Relaxed point defects in TiN4O12 (P21/c)

Each is one defect in a periodic cell, named by the atoms that it adds and removes. Nearby atoms may have rearranged, and its site needn't be the most stable one. Unless it was free, the lattice is the bulk crystal's, which may come from another functional.

Te in place of one Ti atom (N32O96TeTi7, charge +1, atomic moments summing to 0.9 μB), relaxed in HSE06:
136
Lattice="-5.7392 0 8.2086 -9.4718 0 -8.2871 0 -13.2315 0" pbc="T T T"
O -9.662 -3.109 -6.995
N -10.804 -12.626 -6.268
O -10.293 -11.401 -6.28
O -8.14 -0.124 -6.175
N -10.971 -5.966 -6.079
N -7.521 -0.82 -5.428
O -10.975 -6.75 -5.184
O -6.715 -3.742 -5.234
O -11.229 -12.936 -5.107
O -9.496 -9.397 -5.006
O -6.666 -9.667 -4.752
O -8.296 -5.2 -4.834
N -5.576 -10.141 -4.666
O -11.944 -2.415 -4.553
N -7.587 -4.315 -4.473
O -8.037 -1.375 -4.382
Te -10.741 -10.893 -4.324
N -9.302 -8.757 -3.863
O -9.035 -11.783 -3.79
O -5.215 -10.967 -3.766
O -8.609 -7.805 -3.791
Ti -6.26 -2.308 -3.846
O -10.516 -3.741 -3.565
N -11.594 -3.248 -3.649
O -7.596 -3.793 -3.309
O -6.106 -6.498 -3.215
O -5.572 -0.547 -3.04
O -9.932 -9.302 -2.9
O -4.906 -3.501 -2.868
O -12.564 -3.491 -2.833
N -9.454 -12.423 -2.658
O -3.228 -12.191 -2.724
O -10.671 -12.245 -2.446
O -12.994 -8.458 -2.403
O -5.508 -8.411 -2.343
N -6.107 -7.275 -2.322
O -10.957 -6.44 -2.171
O -3.442 -6.335 -2.13
O -8.682 -13.039 -2.019
O -6.809 -1.832 -1.907
N -13.854 -0.664 -1.941
N -6.15 -0.733 -1.904
N -10.365 -5.772 -1.381
O -9.12 -5.517 -1.444
O -7.408 -10.124 -1.338
O -14.224 -7.128 -1.307
N -2.807 -5.715 -1.338
O -6.705 -7.102 -1.193
O -9.506 -2.846 -1.075
O -6.094 -13.216 -0.985
O -13.852 -13.13 -1.032
O -12.32 -10.419 -1.022
O -1.952 -2.846 -1.044
O -4.746 -10.391 -0.943
O -11.073 -1.37 -0.69
O -1.799 -10.334 -0.61
N -0.722 -9.831 -0.562
O -3.502 -1.364 -0.6
O -9.398 -10.419 -0.479
N -8.337 -9.879 -0.474
Ti -13.618 -8.899 -0.474
O -14.807 -4.235 -0.482
Ti -6.053 -8.872 -0.407
O -10.915 -5.218 -0.353
O -7.199 -4.24 -0.415
O -3.316 -5.168 -0.283
N -10.402 -2.286 -0.332
N -2.814 -2.277 -0.269
N -12.381 -10.988 0.127
O -11.845 -8.068 0.145
O -4.273 -7.977 0.125
N -4.744 -10.913 0.218
O -0.339 -9.018 0.345
Ti -9.145 -4.352 0.278
Ti -1.532 -4.337 0.309
O -7.969 -9.005 0.375
N -14.443 -3.375 0.39
O -13.368 -2.872 0.44
O -11.693 -11.887 0.481
N -6.847 -3.407 0.486
O -4.043 -11.807 0.57
O -5.769 -2.912 0.57
O -10.481 -2.854 0.805
O -13.278 -10.426 0.863
O -2.839 -2.833 0.879
O -8.921 -0.09 0.912
O -5.594 -10.318 0.996
O -1.368 -0.062 1.05
O -8.496 -6.13 1.076
O -0.901 -6.142 1.084
O -13.631 -7.747 1.238
N -12.377 -7.511 1.185
N -4.783 -7.409 1.167
O -6.023 -7.678 1.286
O -7.817 -3.159 1.303
N -8.93 -12.58 1.838
O -8.296 -11.466 1.883
O -4.161 -6.742 1.931
O -11.773 -6.874 1.983
O -6.225 -0.177 2.003
N -9.128 -5.964 2.187
O -9.776 -4.858 2.177
O -2.102 -4.838 2.238
O -3.277 -9.622 2.621
O -10.354 -9.868 2.729
O -12.029 -1.1 2.653
O -4.379 -1.097 2.722
N -5.628 -0.842 2.787
O -9.581 -12.779 2.932
O -9.116 -6.727 3.094
O -4.797 -3.776 3.077
O -7.725 -9.438 3.299
N -4.208 -9.933 3.363
O -6.361 -5.256 3.48
O -5.076 -9.034 3.564
O -10.081 -2.408 3.612
Ti -8.987 -11.012 3.776
N -5.684 -4.342 3.828
O -6.17 -1.4 3.819
O -4.353 -10.993 3.934
O -7.199 -11.813 4.381
Ti -4.414 -2.287 4.425
N -7.834 -8.912 4.46
N -9.694 -3.232 4.508
O -8.603 -3.697 4.575
O -7.181 -8.002 4.862
O -4.144 -6.58 4.946
O -5.743 -3.774 4.969
O -8.72 -9.524 5.165
O -3.737 -0.494 5.244
N -7.712 -12.389 5.421
N -4.141 -7.326 5.867
O -7.078 -13.012 6.21
O -5.032 -1.765 6.33
O -5.524 -10.053 6.788
O -7.294 -5.497 6.793

Te in place of one Ti atom (N32O96TeTi7), loosely relaxed in HSE06:
136
Lattice="-5.7392 0 8.2086 -9.4718 0 -8.2871 0 -13.2315 0" pbc="T T T"
O -9.672 -3.121 -6.982
O -10.313 -11.341 -6.247
O -8.164 -0.18 -6.201
N -10.998 -5.937 -6.058
N -7.537 -0.841 -5.435
O -11.471 -12.824 -5.232
O -10.996 -6.701 -5.151
O -6.673 -3.742 -5.2
O -9.598 -9.343 -4.951
O -8.276 -5.183 -4.826
N -5.539 -10.116 -4.658
O -6.638 -9.667 -4.738
O -11.962 -2.398 -4.58
N -7.564 -4.305 -4.454
O -8.05 -1.414 -4.397
Te -10.919 -10.834 -4.309
O -9.104 -11.809 -3.811
N -9.343 -8.681 -3.833
O -8.541 -7.8 -3.844
Ti -6.264 -2.275 -3.825
O -5.141 -10.904 -3.738
N -11.587 -3.217 -3.676
O -10.498 -3.689 -3.6
O -7.591 -3.777 -3.293
O -6.08 -6.487 -3.195
O -5.586 -0.518 -3.016
O -4.904 -3.484 -2.851
O -9.993 -9.079 -2.841
O -12.544 -3.474 -2.849
N -9.463 -12.487 -2.717
O -3.171 -12.135 -2.744
O -10.679 -12.479 -2.474
O -13.03 -8.443 -2.375
O -5.471 -8.393 -2.318
N -6.089 -7.269 -2.304
O -11.008 -6.379 -2.18
O -8.616 -13.028 -2.071
O -3.424 -6.378 -2.112
O -6.806 -1.824 -1.887
N -13.852 -0.688 -1.941
N -6.159 -0.717 -1.879
O -7.382 -10.125 -1.377
N -10.397 -5.747 -1.379
O -9.149 -5.505 -1.445
O -14.288 -7.14 -1.279
N -2.804 -5.736 -1.327
O -6.714 -7.106 -1.19
O -9.538 -2.851 -1.058
O -13.834 -13.159 -1.03
O -6.1 -13.211 -0.953
O -12.333 -10.419 -1.006
O -1.943 -2.843 -1.048
O -4.719 -10.374 -0.93
O -9.392 -10.443 -0.572
O -1.831 -10.328 -0.567
O -11.125 -1.4 -0.642
O -3.488 -1.351 -0.629
N -8.335 -9.897 -0.539
N -0.75 -9.836 -0.525
Ti -13.646 -8.909 -0.458
O -14.816 -4.244 -0.471
Ti -6.054 -8.885 -0.394
O -7.211 -4.254 -0.427
O -10.927 -5.211 -0.329
O -3.326 -5.177 -0.284
N -10.427 -2.298 -0.299
N -2.808 -2.264 -0.285
N -12.388 -10.981 0.143
N -4.764 -10.934 0.215
O -11.868 -8.061 0.152
O -4.291 -8.017 0.204
O -7.994 -9.025 0.327
Ti -9.152 -4.356 0.286
Ti -1.548 -4.331 0.314
O -0.365 -9.005 0.365
N -14.449 -3.396 0.411
O -11.696 -11.878 0.499
N -6.842 -3.43 0.475
O -13.365 -2.912 0.476
O -5.759 -2.945 0.547
O -4.068 -11.832 0.566
O -10.466 -2.864 0.844
O -13.285 -10.423 0.885
O -2.849 -2.815 0.865
O -8.96 -0.112 0.922
O -1.343 -13.193 0.994
O -5.656 -10.379 0.966
O -8.515 -6.147 1.07
O -0.913 -6.119 1.112
N -12.4 -7.508 1.194
N -4.829 -7.436 1.227
O -13.651 -7.744 1.256
O -6.074 -7.694 1.304
O -7.8 -3.178 1.304
N -8.949 -12.581 1.831
O -8.31 -11.47 1.838
N -1.408 -12.528 1.972
O -11.79 -6.868 1.988
O -4.227 -6.752 1.988
O -6.278 -0.218 2.002
N -9.134 -5.975 2.186
O -9.765 -4.86 2.192
O -2.146 -4.815 2.228
O -10.335 -9.854 2.71
O -12.029 -1.078 2.681
O -4.421 -1.122 2.71
O -2.931 -9.741 2.814
N -5.667 -0.868 2.786
O -9.574 -12.756 2.944
O -9.127 -6.743 3.09
O -4.822 -3.783 3.07
O -7.693 -9.423 3.184
O -4.954 -9.235 3.433
N -4.026 -9.99 3.522
O -6.401 -5.244 3.479
O -10.076 -2.382 3.637
Ti -8.939 -10.974 3.744
N -5.704 -4.347 3.828
O -6.194 -1.418 3.832
O -3.979 -10.997 4.249
O -7.156 -11.813 4.321
N -7.724 -8.883 4.339
Ti -4.427 -2.29 4.425
N -9.694 -3.214 4.526
O -8.605 -3.689 4.588
O -7.065 -7.958 4.687
O -4.202 -6.57 4.983
O -5.739 -3.793 4.977
O -8.566 -9.493 5.109
O -3.754 -0.519 5.234
N -7.661 -12.363 5.376
N -4.194 -7.326 5.896
O -7.028 -12.996 6.159
O -5.031 -1.792 6.338
O -5.549 -10.083 6.834
O -7.293 -5.504 6.809

Nb in place of one Ti atom (N32NbO96Ti7, charge +1), loosely relaxed in r2SCAN+rVV10:
136
Lattice="-5.7392 0 8.2086 -9.4718 0 -8.2871 0 -13.2315 0" pbc="T T T"
O -7.904 -7.716 -6.897
O -9.718 -3.12 -6.947
O -10.193 -11.471 -6.484
O -8.198 -0.166 -6.214
N -10.98 -5.973 -6.027
N -7.563 -0.831 -5.436
O -11.419 -12.816 -5.333
O -6.727 -3.741 -5.196
O -9.416 -9.443 -5.083
O -10.953 -6.754 -5.116
O -8.309 -5.23 -4.789
O -6.578 -9.505 -4.716
N -5.487 -10.008 -4.647
O -11.962 -2.39 -4.575
Nb -10.78 -10.971 -4.513
N -7.612 -4.322 -4.428
O -8.085 -1.373 -4.365
N -9.442 -8.836 -3.924
O -8.959 -11.82 -3.836
Ti -6.293 -2.284 -3.809
O -5.128 -10.849 -3.741
N -11.604 -3.243 -3.673
O -8.753 -7.927 -3.61
O -10.52 -3.748 -3.604
O -7.645 -3.777 -3.261
O -6.117 -6.499 -3.215
O -10.34 -9.406 -3.139
O -5.615 -0.493 -3.029
N -9.51 -12.406 -2.783
O -10.791 -12.162 -2.751
O -12.58 -3.494 -2.841
O -4.961 -3.488 -2.805
O -3.172 -12.147 -2.747
O -13.044 -8.38 -2.371
O -5.425 -8.39 -2.312
N -6.083 -7.274 -2.306
O -11.043 -6.432 -2.148
O -3.445 -6.417 -2.114
O -8.914 -13.048 -1.988
O -6.887 -1.772 -1.874
N -13.856 -0.653 -1.923
N -6.227 -0.657 -1.89
O -7.372 -10.084 -1.411
N -10.424 -5.775 -1.354
O -9.164 -5.535 -1.431
N -2.819 -5.775 -1.319
O -14.299 -7.089 -1.214
O -6.71 -7.111 -1.171
O -9.58 -2.86 -1.073
O -13.826 -13.104 -1.015
O -6.196 -13.106 -0.984
O -12.288 -10.373 -0.987
O -1.988 -2.877 -1.047
O -4.683 -10.395 -0.917
O -11.18 -1.389 -0.674
O -9.423 -10.362 -0.638
O -1.807 -10.366 -0.601
N -8.337 -9.851 -0.558
O -3.574 -1.391 -0.637
N -0.727 -9.846 -0.537
O -14.829 -4.227 -0.468
Ti -13.627 -8.866 -0.43
Ti -6.024 -8.877 -0.382
O -7.225 -4.222 -0.427
O -10.962 -5.213 -0.304
O -3.349 -5.221 -0.256
N -10.482 -2.298 -0.312
N -2.879 -2.304 -0.282
N -12.342 -10.943 0.171
O -11.849 -8.029 0.178
O -4.246 -8.024 0.215
N -4.706 -10.92 0.255
Ti -9.174 -4.353 0.304
Ti -1.57 -4.355 0.331
O -7.98 -9.024 0.358
O -0.366 -9.021 0.389
N -14.477 -3.37 0.429
O -11.642 -11.848 0.527
N -6.869 -3.375 0.479
O -13.398 -2.853 0.498
O -3.984 -11.805 0.633
O -5.787 -2.863 0.55
O -10.533 -2.854 0.847
O -13.251 -10.385 0.925
O -2.917 -2.854 0.883
O -9.003 -0.117 0.891
O -1.364 -0.145 0.884
O -5.603 -10.349 1.015
O -8.501 -6.139 1.087
O -0.891 -6.145 1.128
N -12.379 -7.476 1.242
O -6.04 -7.7 1.344
N -4.778 -7.466 1.275
O -7.845 -3.133 1.316
N -8.969 -12.576 1.804
N -1.349 -12.627 1.796
O -8.316 -11.457 1.796
O -11.758 -6.838 2.041
O -6.311 -0.191 1.99
O -4.151 -6.835 2.079
N -9.116 -5.972 2.225
O -9.774 -4.856 2.234
O -2.16 -4.858 2.276
O -10.262 -9.756 2.72
O -12.054 -1.092 2.661
O -4.428 -1.08 2.713
O -2.703 -9.702 2.775
N -5.691 -0.841 2.784
O -9.585 -12.747 2.94
O -9.082 -6.748 3.135
O -4.841 -3.755 3.06
O -7.571 -9.462 3.19
O -6.437 -5.234 3.456
N -3.69 -9.977 3.61
O -4.768 -9.492 3.555
Ti -8.91 -10.968 3.732
O -10.095 -2.4 3.656
N -5.742 -4.327 3.818
O -6.223 -1.403 3.839
O -7.122 -11.817 4.328
N -7.619 -8.911 4.356
Ti -4.445 -2.278 4.432
O -3.299 -10.849 4.504
O -8.644 -3.749 4.628
N -9.728 -3.243 4.561
O -6.911 -8.015 4.725
O -4.26 -6.483 5.02
O -5.79 -3.772 4.981
O -8.526 -9.476 5.107
O -3.762 -0.484 5.229
N -7.65 -12.377 5.389
N -4.224 -7.254 5.931
O -7.019 -13.012 6.187
O -5.038 -1.767 6.372
O -5.504 -10.061 6.818
O -7.297 -5.535 6.815

Nb in place of one Ti atom (N32NbO96Ti7, charge -1), loosely relaxed in r2SCAN+rVV10:
136
Lattice="-5.7392 0 8.2086 -9.4718 0 -8.2871 0 -13.2315 0" pbc="T T T"
O -7.9 -7.705 -6.899
O -9.701 -3.134 -6.928
O -10.178 -11.485 -6.498
O -8.195 -0.209 -6.248
N -10.981 -5.966 -6.016
N -7.566 -0.854 -5.453
O -11.46 -12.809 -5.399
O -6.705 -3.76 -5.188
O -9.393 -9.417 -5.054
O -10.95 -6.74 -5.103
O -8.316 -5.222 -4.797
O -6.579 -9.493 -4.712
N -5.491 -9.998 -4.649
O -11.962 -2.396 -4.578
Nb -10.768 -10.961 -4.521
N -7.606 -4.324 -4.431
O -8.092 -1.411 -4.393
N -9.41 -8.824 -3.887
O -8.912 -11.874 -3.846
Ti -6.3 -2.273 -3.805
O -5.124 -10.841 -3.745
N -11.598 -3.241 -3.674
O -8.691 -7.911 -3.578
O -10.511 -3.747 -3.608
O -7.645 -3.778 -3.264
O -6.118 -6.481 -3.218
O -10.294 -9.37 -3.106
O -5.627 -0.482 -3.015
N -9.466 -12.425 -2.805
O -10.747 -12.175 -2.76
O -3.165 -12.144 -2.751
O -12.567 -3.487 -2.834
O -4.951 -3.494 -2.798
O -13.039 -8.377 -2.361
O -5.442 -8.381 -2.321
N -6.097 -7.262 -2.31
O -11.061 -6.403 -2.157
O -3.458 -6.407 -2.113
O -8.879 -13.078 -1.984
O -6.876 -1.782 -1.862
N -6.23 -0.659 -1.875
N -13.845 -0.649 -1.922
O -7.379 -10.1 -1.403
N -10.438 -5.76 -1.357
O -9.176 -5.524 -1.429
N -2.834 -5.764 -1.314
O -14.32 -7.097 -1.22
O -6.717 -7.098 -1.177
O -9.586 -2.854 -1.075
O -13.811 -13.104 -1.01
O -6.197 -13.116 -0.962
O -12.288 -10.389 -0.973
O -1.979 -2.857 -1.039
O -4.687 -10.389 -0.929
O -11.193 -1.39 -0.674
O -9.427 -10.38 -0.621
O -1.827 -10.365 -0.591
N -8.345 -9.863 -0.557
O -3.58 -1.387 -0.636
N -0.741 -9.857 -0.523
O -14.833 -4.218 -0.469
Ti -13.635 -8.882 -0.425
Ti -6.033 -8.884 -0.384
O -7.224 -4.22 -0.426
O -10.969 -5.206 -0.299
O -3.365 -5.211 -0.255
N -10.485 -2.291 -0.314
N -2.876 -2.292 -0.278
N -12.33 -10.946 0.19
N -4.729 -10.941 0.236
O -11.844 -8.025 0.182
O -4.244 -8.025 0.218
O -7.987 -9.018 0.349
Ti -9.179 -4.347 0.304
Ti -1.574 -4.348 0.342
O -0.379 -9.021 0.391
N -14.473 -3.376 0.438
O -11.628 -11.853 0.548
N -6.863 -3.377 0.481
O -13.388 -2.866 0.506
O -4.023 -11.843 0.597
O -5.777 -2.869 0.55
O -10.524 -2.844 0.85
O -1.362 -0.145 0.832
O -2.918 -2.845 0.886
O -8.997 -0.13 0.897
O -13.228 -10.382 0.951
O -5.627 -10.377 0.997
O -8.499 -6.135 1.097
O -0.892 -6.135 1.137
N -12.376 -7.471 1.24
O -6.04 -7.703 1.345
N -4.777 -7.47 1.275
O -7.832 -3.134 1.321
N -8.97 -12.583 1.806
N -1.362 -12.624 1.767
O -8.32 -11.462 1.793
O -11.753 -6.829 2.04
O -6.332 -0.21 1.989
O -4.154 -6.828 2.076
N -9.115 -5.968 2.231
O -9.771 -4.85 2.239
O -2.167 -4.85 2.278
O -10.264 -9.749 2.717
O -2.752 -9.708 2.736
O -12.045 -1.09 2.674
O -4.445 -1.092 2.708
N -5.706 -0.854 2.786
O -9.584 -12.75 2.941
O -9.087 -6.744 3.142
O -4.844 -3.762 3.061
O -7.587 -9.443 3.179
O -6.448 -5.232 3.458
N -3.704 -9.964 3.586
O -4.802 -9.473 3.557
Ti -8.911 -10.959 3.73
O -10.087 -2.396 3.668
N -5.743 -4.328 3.819
O -6.234 -1.409 3.845
O -7.117 -11.821 4.316
N -7.622 -8.896 4.347
Ti -4.442 -2.271 4.438
O -3.3 -10.818 4.491
O -8.635 -3.749 4.634
N -9.723 -3.243 4.57
O -6.92 -7.989 4.705
O -4.261 -6.487 5.022
O -5.785 -3.775 4.983
O -8.509 -9.472 5.112
O -3.762 -0.481 5.227
N -7.643 -12.38 5.375
N -4.229 -7.262 5.933
O -7.015 -13.027 6.167
O -5.027 -1.767 6.375
O -5.514 -10.094 6.842
O -7.311 -5.527 6.82

Nb in place of one Ti atom (N32NbO96Ti7, atomic moments summing to 0.9 μB), loosely relaxed in r2SCAN+rVV10:
136
Lattice="-5.7392 0 8.2086 -9.4718 0 -8.2871 0 -13.2315 0" pbc="T T T"
O -7.91 -7.699 -6.903
O -9.704 -3.131 -6.93
O -10.177 -11.474 -6.5
O -8.187 -0.19 -6.232
N -10.985 -5.961 -6.019
O -11.439 -12.826 -5.404
N -7.559 -0.843 -5.447
O -6.704 -3.745 -5.19
O -9.405 -9.418 -5.067
O -10.955 -6.736 -5.109
O -8.312 -5.213 -4.803
O -6.583 -9.511 -4.713
N -5.497 -10.015 -4.646
O -11.958 -2.397 -4.582
Nb -10.768 -10.96 -4.513
N -7.605 -4.317 -4.433
O -8.083 -1.408 -4.388
N -9.416 -8.821 -3.902
O -8.906 -11.873 -3.832
Ti -6.293 -2.273 -3.806
O -5.13 -10.856 -3.741
N -11.601 -3.241 -3.675
O -8.694 -7.908 -3.61
O -10.517 -3.749 -3.604
O -7.64 -3.774 -3.265
O -6.12 -6.485 -3.21
O -10.29 -9.355 -3.107
O -5.626 -0.491 -3.018
N -9.471 -12.425 -2.802
O -10.752 -12.177 -2.755
O -12.573 -3.489 -2.836
O -4.955 -3.493 -2.805
O -3.171 -12.15 -2.747
O -13.034 -8.377 -2.358
O -5.44 -8.384 -2.316
N -6.093 -7.264 -2.303
O -11.052 -6.403 -2.157
O -3.454 -6.401 -2.113
O -8.893 -13.085 -1.984
O -6.875 -1.787 -1.865
N -13.841 -0.654 -1.926
N -6.228 -0.665 -1.874
O -7.372 -10.101 -1.397
N -10.429 -5.762 -1.359
O -9.168 -5.523 -1.429
N -2.828 -5.759 -1.317
O -14.317 -7.097 -1.215
O -6.71 -7.1 -1.167
O -9.58 -2.863 -1.073
O -13.805 -13.11 -1.016
O -6.193 -13.123 -0.963
O -12.286 -10.379 -0.975
O -1.976 -2.862 -1.037
O -4.689 -10.387 -0.927
O -11.188 -1.397 -0.679
O -9.424 -10.378 -0.622
O -1.816 -10.358 -0.598
N -8.343 -9.863 -0.555
O -3.579 -1.392 -0.642
N -0.733 -9.849 -0.524
O -14.829 -4.216 -0.468
Ti -13.634 -8.878 -0.425
Ti -6.032 -8.883 -0.382
O -7.225 -4.223 -0.427
O -10.96 -5.206 -0.298
O -3.357 -5.204 -0.255
N -10.483 -2.296 -0.315
N -2.876 -2.293 -0.278
N -12.336 -10.936 0.187
N -4.727 -10.937 0.238
O -11.851 -8.022 0.18
O -4.251 -8.022 0.216
O -7.985 -9.017 0.35
Ti -9.176 -4.349 0.302
Ti -1.572 -4.346 0.338
O -0.375 -9.012 0.39
N -14.471 -3.371 0.437
O -11.638 -11.843 0.548
N -6.867 -3.38 0.48
O -13.39 -2.856 0.505
O -4.022 -11.837 0.601
O -5.784 -2.871 0.553
O -10.522 -2.849 0.848
O -1.331 -0.136 0.831
O -13.237 -10.371 0.947
O -2.914 -2.843 0.886
O -8.993 -0.134 0.902
O -5.627 -10.368 0.998
O -8.504 -6.13 1.091
O -0.897 -6.127 1.131
N -12.387 -7.466 1.239
O -6.044 -7.705 1.349
N -4.783 -7.468 1.277
O -7.84 -3.136 1.318
N -8.968 -12.586 1.808
N -1.345 -12.621 1.768
O -8.321 -11.464 1.796
O -11.764 -6.828 2.04
O -6.321 -0.208 1.99
O -4.158 -6.828 2.076
N -9.121 -5.964 2.227
O -9.776 -4.847 2.232
O -2.168 -4.843 2.274
O -10.268 -9.763 2.72
O -2.773 -9.717 2.743
O -12.04 -1.086 2.677
O -4.435 -1.094 2.702
N -5.695 -0.855 2.783
O -9.584 -12.754 2.945
O -9.091 -6.739 3.137
O -4.84 -3.756 3.062
O -7.598 -9.445 3.183
O -6.444 -5.226 3.456
N -3.708 -9.987 3.602
O -4.808 -9.505 3.584
Ti -8.918 -10.966 3.733
O -10.088 -2.394 3.661
N -5.742 -4.324 3.82
O -6.227 -1.411 3.843
O -7.125 -11.819 4.317
N -7.64 -8.9 4.35
Ti -4.437 -2.271 4.431
O -3.303 -10.839 4.506
O -8.64 -3.746 4.629
N -9.725 -3.24 4.563
O -6.947 -7.991 4.715
O -4.26 -6.489 5.027
O -5.784 -3.77 4.983
O -8.529 -9.483 5.112
O -3.757 -0.491 5.221
N -7.649 -12.384 5.377
N -4.225 -7.264 5.937
O -7.016 -13.03 6.164
O -5.025 -1.771 6.369
O -5.501 -10.088 6.842
O -7.306 -5.522 6.818

Nb in place of one Ti atom (N32NbO96Ti7, charge +1), loosely relaxed in HSE06:
136
Lattice="-5.7392 0 8.2086 -9.4718 0 -8.2871 0 -13.2315 0" pbc="T T T"
O -9.703 -3.124 -6.975
O -7.909 -7.729 -6.894
O -10.202 -11.465 -6.443
O -8.163 -0.177 -6.206
N -10.985 -5.957 -6.056
N -7.542 -0.845 -5.437
O -11.409 -12.804 -5.318
O -6.718 -3.753 -5.19
O -9.458 -9.446 -5.07
O -10.968 -6.726 -5.148
O -8.276 -5.232 -4.767
O -6.581 -9.549 -4.713
N -5.492 -10.03 -4.642
O -11.965 -2.39 -4.571
Nb -10.795 -10.958 -4.498
N -7.585 -4.327 -4.423
O -8.06 -1.382 -4.382
N -9.478 -8.842 -3.925
O -8.986 -11.812 -3.825
Ti -6.284 -2.289 -3.821
O -5.123 -10.856 -3.745
N -11.604 -3.229 -3.677
O -8.793 -7.937 -3.624
O -10.521 -3.714 -3.603
O -7.61 -3.778 -3.272
O -6.101 -6.526 -3.187
O -10.356 -9.404 -3.142
O -5.613 -0.509 -3.034
O -12.567 -3.487 -2.859
N -9.532 -12.387 -2.786
O -10.8 -12.141 -2.755
O -3.179 -12.13 -2.75
O -4.943 -3.478 -2.827
O -13.046 -8.378 -2.333
O -5.43 -8.395 -2.273
N -6.078 -7.287 -2.279
O -11.006 -6.42 -2.149
O -3.411 -6.403 -2.117
O -8.947 -13.027 -1.995
O -6.88 -1.777 -1.906
N -13.861 -0.672 -1.949
N -6.227 -0.673 -1.914
O -7.385 -10.075 -1.383
N -10.402 -5.761 -1.362
O -9.155 -5.515 -1.435
N -2.799 -5.761 -1.326
O -14.29 -7.095 -1.201
O -6.702 -7.124 -1.162
O -1.978 -2.867 -1.051
O -9.564 -2.847 -1.073
O -13.841 -13.138 -1.042
O -6.203 -13.136 -1.01
O -12.319 -10.374 -0.965
O -4.714 -10.402 -0.897
O -11.141 -1.386 -0.665
O -9.423 -10.323 -0.629
O -1.808 -10.324 -0.599
O -3.536 -1.387 -0.629
N -8.338 -9.834 -0.546
N -0.73 -9.822 -0.531
O -14.831 -4.231 -0.47
Ti -13.637 -8.874 -0.414
Ti -6.03 -8.889 -0.362
O -7.226 -4.228 -0.427
O -10.937 -5.209 -0.325
O -3.325 -5.216 -0.277
N -10.451 -2.292 -0.316
N -2.85 -2.299 -0.288
N -12.374 -10.95 0.175
O -11.872 -8.026 0.198
O -4.27 -8.021 0.234
N -4.732 -10.927 0.263
Ti -9.164 -4.344 0.287
Ti -1.559 -4.345 0.315
O -7.974 -9.02 0.361
O -0.365 -9.011 0.387
N -14.475 -3.383 0.416
O -11.682 -11.854 0.517
N -6.866 -3.393 0.469
O -13.398 -2.885 0.486
O -5.787 -2.9 0.543
O -4.016 -11.807 0.628
O -10.5 -2.851 0.827
O -13.268 -10.399 0.927
O -2.887 -2.851 0.861
O -8.987 -0.093 0.916
O -1.348 -0.119 0.919
O -5.611 -10.36 1.021
O -8.505 -6.125 1.077
O -0.897 -6.129 1.116
N -12.398 -7.481 1.247
O -6.048 -7.713 1.346
N -4.8 -7.472 1.28
O -7.83 -3.142 1.292
N -8.964 -12.566 1.827
N -1.342 -12.614 1.829
O -8.319 -11.457 1.829
O -11.791 -6.841 2.041
O -6.275 -0.206 1.992
O -4.187 -6.839 2.078
N -9.121 -5.957 2.196
O -2.153 -4.85 2.239
O -9.768 -4.85 2.197
O -10.28 -9.773 2.737
O -12.047 -1.112 2.661
O -4.421 -1.103 2.711
O -2.72 -9.714 2.805
N -5.67 -0.858 2.781
O -9.581 -12.737 2.944
O -9.098 -6.72 3.103
O -4.831 -3.77 3.066
O -7.606 -9.456 3.198
O -6.404 -5.24 3.473
N -3.69 -9.998 3.629
O -4.766 -9.533 3.576
Ti -8.918 -10.962 3.743
O -10.098 -2.396 3.656
N -5.716 -4.335 3.82
O -6.203 -1.412 3.82
O -7.145 -11.815 4.341
N -7.652 -8.9 4.347
Ti -4.436 -2.284 4.42
O -3.291 -10.861 4.509
O -8.642 -3.713 4.619
N -9.724 -3.227 4.551
O -6.952 -8.006 4.701
O -5.76 -3.775 4.966
O -8.541 -9.459 5.096
O -4.243 -6.504 5.053
O -3.765 -0.501 5.223
N -7.671 -12.366 5.387
N -4.216 -7.263 5.962
O -7.054 -13.004 6.179
O -5.037 -1.775 6.337
O -5.52 -10.044 6.837
O -7.291 -5.515 6.81
